Relaxed structures: Zn0.375Cd0.625Se/Zn0.5625Cd0.3125Mg0.125Se0.375Te0.625 on InP(001)

Each layer is strained to the substrate's lattice, and an alloy is one quasirandom cell.

Bulk Zn0.5625Cd0.3125Mg0.125Se0.375Te0.625, strained in its (001) plane (5 Cd, 2 Mg, 6 Se, 10 Te and 9 Zn atoms), relaxed in r2SCAN+rVV10:
32
Lattice="8.3226 0 0 0 8.3226 0 0 0 12.7334" pbc="T T T"
Zn 8.236 4.062 0.712
Cd 4.213 4.17 0.765
Cd 8.273 0.073 0.895
Cd 4.204 0.016 1.023
Te 1.949 4.011 2.354
Se 2.037 0.137 2.507
Te 6.349 4.14 2.526
Se 6.285 0.021 2.636
Cd 2.052 6.275 3.948
Zn 6.278 6.319 3.993
Zn 1.945 2.017 4.079
Zn 6.334 2.002 4.077
Te 4.154 2.065 5.514
Se 8.296 2.004 5.592
Te 4.258 6.266 5.626
Te 8.232 6.279 5.69
Zn 8.279 4.022 7.002
Zn 4.243 4.125 7.089
Zn 8.292 0.092 7.197
Mg 4.219 0.057 7.392
Te 2.065 4.155 8.52
Se 1.97 0.032 8.615
Te 6.293 4.116 8.724
Se 6.39 0.045 8.804
Mg 2.021 6.346 10.15
Zn 6.321 6.323 10.205
Zn 6.376 2.004 10.3
Cd 1.934 2.053 10.329
Te 4.265 1.998 11.81
Te 4.219 6.337 11.776
Te 8.282 6.188 11.934
Se 8.188 2.121 11.951

A superlattice of the two layers (24 Cd, 2 Mg, 33 Se, 15 Te and 22 Zn atoms), relaxed in r2SCAN:
96
Lattice="8.3226 0 0 0 8.3226 0 0 0 37.1142" pbc="T T T"
Zn 8.302 0.168 0.778
Cd 8.311 3.974 0.773
Cd 4.15 0.082 0.882
Cd 4.165 4.067 0.881
Se 1.922 0.163 2.289
Se 6.372 0.176 2.301
Se 2.045 4.029 2.425
Se 6.268 4.021 2.444
Cd 1.997 6.298 3.763
Cd 6.3 6.301 3.759
Zn 2.025 2.051 3.862
Zn 6.274 2.051 3.879
Se 4.145 1.964 5.151
Se 8.314 2.08 5.294
Se 4.149 6.358 5.265
Se 8.308 6.242 5.441
Zn 4.141 0.027 6.662
Zn 8.302 0.032 6.696
Cd 4.147 4.131 6.677
Zn 8.304 4.129 6.705
Se 2.069 0.013 8.009
Se 6.216 0.014 8.009
Se 1.953 4.167 8.147
Se 6.339 4.166 8.151
Cd 2.026 2.039 9.68
Cd 6.276 2.038 9.684
Cd 2.026 6.303 9.697
Cd 6.275 6.304 9.699
Se 4.15 2.071 11.208
Se 8.314 1.958 11.34
Se 4.149 6.257 11.257
Se 8.314 6.377 11.389
Zn 8.314 0.033 12.845
Cd 4.151 4.138 12.814
Cd 8.319 4.145 12.805
Cd 4.148 0.029 12.859
Se 1.948 0.095 14.327
Se 6.354 0.094 14.315
Se 2.073 4.069 14.418
Se 6.237 4.073 14.407
Zn 2.033 2.057 15.807
Zn 6.279 2.058 15.789
Cd 2.04 6.27 15.86
Cd 6.273 6.273 15.85
Se 4.168 1.992 17.073
Se 8.302 2.139 17.22
Se 4.16 6.316 17.398
Se 8.314 6.166 17.497
Cd 4.201 4.048 18.709
Zn 8.295 4.075 18.751
Cd 8.308 0.079 18.896
Cd 4.189 0.124 18.955
Te 1.992 3.984 20.379
Se 2.065 0.144 20.499
Te 6.34 4.112 20.479
Se 6.271 0.044 20.573
Cd 2.095 6.274 21.916
Zn 6.274 6.32 21.905
Zn 6.342 1.999 22.05
Zn 1.957 1.996 22.083
Te 4.171 2.047 23.499
Se 8.298 2.006 23.564
Te 4.291 6.27 23.591
Te 8.236 6.282 23.611
Zn 8.287 4.039 24.95
Zn 4.249 4.125 25.035
Zn 8.292 0.084 25.139
Mg 4.23 0.044 25.364
Te 2.074 4.17 26.466
Se 1.975 0.042 26.556
Te 6.301 4.115 26.665
Se 6.399 0.034 26.75
Zn 6.323 6.315 28.143
Mg 2.027 6.364 28.078
Zn 6.379 2.001 28.226
Cd 1.953 2.065 28.269
Te 4.22 6.325 29.701
Te 4.282 1.999 29.757
Te 8.29 6.183 29.848
Se 8.193 2.116 29.874
Zn 8.239 4.062 31.352
Cd 4.24 4.175 31.443
Cd 8.264 0.063 31.538
Cd 4.226 8.317 31.68
Te 1.95 4.012 32.988
Se 2.037 0.093 33.129
Te 6.38 4.16 33.199
Se 6.299 8.317 33.303
Cd 2.027 6.256 34.61
Zn 1.945 1.987 34.662
Zn 6.363 1.997 34.71
Zn 6.323 6.319 34.711
Te 4.137 2.074 36.07
Se 0.007 1.952 36.189
Te 4.242 6.236 36.27
Te 8.268 6.334 36.433
